Relaxed point defects in Nb4GaC2 (Cmcm)

Each is one defect in a periodic cell, named by the atoms that it adds and removes. Nearby atoms may have rearranged, and its site needn't be the most stable one. Unless it was free, the lattice is the bulk crystal's, which may come from another functional.

Mo in place of one Nb atom (C20Ga10MoNb39), relaxed in r2SCAN:
70
Lattice="-8.2533 -5.2831 0 16.5066 0 0 0 0 11.1959" pbc="T T T"
Nb -4.949 -5.281 0.005
Nb -1.641 -5.274 0.016
Nb 1.649 -5.275 0.015
Nb 4.956 -5.281 0.005
Nb 8.257 -5.273 0.005
C -1.649 -1.439 0.69
C 1.656 -1.439 0.69
C 4.957 -1.442 0.694
C 8.257 -1.423 0.723
C 11.557 -1.442 0.694
Nb -3.292 -2.78 1.214
Nb 0.003 -2.77 1.207
Nb 3.3 -2.78 1.214
Nb 6.61 -2.766 1.222
Nb 9.904 -2.766 1.222
Ga -4.947 -4.16 2.8
Ga -1.621 -4.183 2.8
Ga 1.628 -4.183 2.8
Ga 4.954 -4.16 2.8
Ga 8.257 -4.173 2.8
Nb 1.654 -0.869 2.801
Nb 4.958 -0.864 2.8
Mo 8.257 -0.888 2.801
Nb 11.556 -0.864 2.801
Nb 14.86 -0.868 2.801
Nb -3.292 -2.781 4.386
Nb 0.003 -2.771 4.394
Nb 3.3 -2.781 4.386
Nb 6.61 -2.768 4.379
Nb 9.904 -2.768 4.378
C -1.648 -1.441 4.911
C 1.655 -1.44 4.911
C 4.957 -1.444 4.906
C 8.257 -1.425 4.878
C 11.557 -1.444 4.907
Nb -4.949 -5.282 5.596
Nb -1.641 -5.275 5.583
Nb 1.649 -5.276 5.584
Nb 4.956 -5.282 5.596
Nb 8.257 -5.274 5.596
C -3.296 -3.842 6.286
C 0.004 -3.842 6.285
C 3.303 -3.842 6.285
C 6.607 -3.834 6.279
C 9.906 -3.834 6.279
Nb -1.648 -2.508 6.806
Nb 1.655 -2.508 6.806
Nb 4.958 -2.505 6.799
Nb 8.257 -2.495 6.791
Nb 11.556 -2.505 6.8
Nb -6.6 -4.403 8.399
Nb -3.298 -4.413 8.399
Nb 0.004 -4.416 8.398
Nb 3.305 -4.412 8.399
Nb 6.607 -4.403 8.399
Ga 0.004 -1.121 8.397
Ga 3.305 -1.123 8.398
Ga 6.606 -1.128 8.397
Ga 9.908 -1.127 8.398
Ga 13.209 -1.123 8.398
Nb -1.648 -2.507 9.99
Nb 1.655 -2.507 9.991
Nb 4.958 -2.504 9.997
Nb 8.257 -2.494 10.005
Nb 11.556 -2.503 9.997
C -3.296 -3.84 10.511
C 0.004 -3.841 10.511
C 3.303 -3.841 10.511
C 6.608 -3.833 10.518
C 9.906 -3.832 10.519
